Relaxed structures: I4/mmm SnF4(001) on P21/c Ca3WO6(001)

2 cells of SnF4(001) on 1 of Ca3WO6(001), with [1-10] along [100]; the film is strained by +1.1% and −4.0% in the plane and +0.4% along its normal. The learned potential PET-MAD placed the film on the substrate, for up to three pairs of terminations. DFT then relaxed up to 6 Å on each side of the interface, with the rest of the substrate held and the rest of the film rigid, and the same atoms of each slab alone.

The interface (Ca15F40O30Sn10W5), relaxed in r2SCAN+rVV10:
100
Lattice="5.5181 0 0 0 5.8114 0 0 0 53.76" pbc="T T F"
O 0.948 4.418 6.88
O 1.636 1.131 7.41
Ca 2.792 3.073 7.449
W 0.288 5.799 7.848
O 4.601 1.487 8.043
O 4.194 4.713 8.155
Ca 3.065 0.414 9.51
O 0.895 5.412 9.519
Ca 5.452 3.156 9.569
O 2.243 2.666 9.754
O 3.798 4.499 11.049
O 4.402 1.844 11.129
W 2.839 2.919 11.564
Ca 0.091 5.791 11.638
O 1.284 3.922 11.985
O 1.936 1.302 12.148
O 3.485 3.217 13.376
Ca 0.178 2.558 13.524
Ca 2.752 5.464 13.621
O 4.964 0.311 13.77
O 0.994 4.208 14.998
O 1.647 1.016 15.16
W 0.073 0 15.565
Ca 2.833 2.906 15.565
O 4.019 4.796 15.969
O 4.671 1.604 16.131
O 0.702 5.5 17.359
Ca 2.913 0.348 17.508
Ca 5.487 3.253 17.605
O 2.18 2.595 17.753
O 3.729 4.51 18.982
O 4.381 1.89 19.144
Ca 0.049 0 19.548
W 2.808 2.906 19.548
O 1.235 3.922 19.952
O 1.887 1.302 20.114
O 3.442 3.229 21.336
Ca 0.129 2.555 21.488
Ca 2.704 5.474 21.601
O 4.921 0.311 21.73
O 0.887 4.173 23.025
O 1.593 1.003 23.162
Ca 2.813 2.931 23.53
W 5.5 0.01 23.557
O 3.885 4.872 23.908
O 4.634 1.645 24.077
O 0.552 5.501 25.333
Ca 2.695 0.449 25.36
Ca 0.15 3.236 25.391
O 2.207 2.588 25.655
F 5.208 2.797 27.643
F 2.897 5.661 27.633
F 1.13 1.148 29.306
F 1.463 4.061 29.325
F 3.884 1.478 29.534
Sn 2.681 5.667 29.544
Sn 5.438 2.76 29.55
F 4.239 4.389 29.556
F 0.006 2.791 31.444
F 2.602 5.713 31.438
F 2.713 2.847 31.478
F 5.421 5.75 31.479
F 1.307 1.387 33.38
F 4.065 1.384 33.381
Sn 2.688 2.839 33.382
F 1.306 4.289 33.381
F 4.066 4.293 33.38
Sn 5.447 5.745 33.382
F 2.687 2.837 35.286
F 5.446 2.838 35.294
F 2.687 5.744 35.294
F 5.446 5.743 35.286
F 1.306 1.384 37.198
F 4.066 1.387 37.197
Sn 5.447 2.839 37.199
F 1.307 4.293 37.197
F 4.065 4.289 37.198
Sn 2.688 5.745 37.199
F 2.687 2.838 39.111
F 5.446 2.837 39.103
F 2.687 5.743 39.103
F 5.446 5.744 39.111
F 1.307 1.387 41.014
F 4.065 1.384 41.015
Sn 2.688 2.839 41.016
F 1.306 4.289 41.015
F 4.066 4.293 41.014
Sn 5.447 5.745 41.016
F 2.687 2.837 42.911
F 5.446 5.743 42.911
F 5.444 2.837 43.036
F 2.685 5.743 43.036
F 1.311 1.383 44.945
F 4.07 1.377 44.949
Sn 5.447 2.832 44.931
F 1.311 4.283 44.949
F 4.07 4.289 44.945
Sn 2.688 5.738 44.931
F 5.439 2.832 46.81
F 2.68 5.737 46.81

The interface (Ca15F40O30Sn10W5), relaxed in r2SCAN+rVV10:
100
Lattice="5.5181 0 0 0 5.8114 0 0 0 53.76" pbc="T T F"
O 0.672 5.48 7.041
Ca 2.68 0.311 7.381
O 2.389 2.595 7.362
Ca 0.253 3.37 7.406
O 3.769 4.553 8.657
O 4.558 1.985 8.84
Ca 0.073 0.022 9.168
W 2.929 2.909 9.163
O 1.299 3.881 9.545
O 2.031 1.234 9.646
O 3.476 3.202 10.991
Ca 0.183 2.562 11.117
Ca 2.757 5.456 11.215
O 4.964 0.319 11.375
O 0.994 4.208 12.593
O 1.647 1.016 12.755
W 0.073 0 13.159
Ca 2.833 2.906 13.159
O 4.019 4.796 13.563
O 4.671 1.604 13.726
O 0.702 5.5 14.954
Ca 2.913 0.348 15.103
Ca 5.487 3.253 15.199
O 2.18 2.595 15.348
O 3.729 4.51 16.576
O 4.381 1.89 16.738
Ca 0.049 0 17.143
W 2.808 2.906 17.143
O 1.235 3.922 17.547
O 1.887 1.302 17.709
O 3.436 3.217 18.938
Ca 0.129 2.558 19.086
Ca 2.703 5.464 19.183
O 4.915 0.311 19.331
O 0.945 4.208 20.56
O 1.592 1.01 20.694
W 0.04 0.007 21.145
Ca 2.789 2.881 21.072
O 3.993 4.753 21.57
O 4.603 1.59 21.672
O 0.65 5.553 22.949
Ca 2.938 0.253 23.145
O 2.017 2.531 23.198
Ca 5.347 3.297 23.201
O 4.216 1.799 24.563
O 3.777 4.377 24.63
W 2.598 2.866 24.888
Ca 0.057 0.112 25.261
O 1.213 3.958 25.339
O 1.946 1.397 25.747
F 3.236 3.304 27.43
F 5.308 0.225 27.541
F 1.359 1.9 29.09
F 1.655 4.826 29.132
Sn 2.896 3.226 29.295
Sn 0.128 0.317 29.409
F 4.117 1.622 29.411
F 4.429 4.523 29.497
F 2.75 3.17 31.183
F 2.936 0.224 31.329
F 0.255 0.295 31.293
F 0.093 3.116 31.331
Sn 2.899 0.226 33.228
F 1.517 1.676 33.227
F 4.277 1.68 33.227
Sn 0.14 3.131 33.228
F 1.518 4.585 33.227
F 4.276 4.582 33.227
F 0.139 0.225 35.14
F 2.898 0.224 35.132
F 0.139 3.13 35.132
F 2.898 3.131 35.14
Sn 0.14 0.226 37.045
F 1.518 1.68 37.043
F 4.276 1.676 37.044
Sn 2.899 3.131 37.045
F 1.517 4.582 37.044
F 4.277 4.585 37.043
F 0.139 0.224 38.949
F 2.898 3.13 38.949
F 2.898 0.225 38.957
F 0.139 3.131 38.957
Sn 2.899 0.226 40.862
F 1.517 1.676 40.861
F 4.277 1.68 40.86
Sn 0.14 3.131 40.862
F 1.518 4.585 40.86
F 4.276 4.582 40.861
F 2.897 0.224 42.757
F 0.138 3.129 42.757
F 0.137 0.224 42.883
F 2.896 3.129 42.883
Sn 0.14 0.219 44.777
F 1.521 1.67 44.795
F 4.28 1.675 44.791
Sn 2.898 3.125 44.777
F 1.521 4.581 44.791
F 4.28 4.575 44.795
F 0.132 0.218 46.656
F 2.891 3.124 46.656
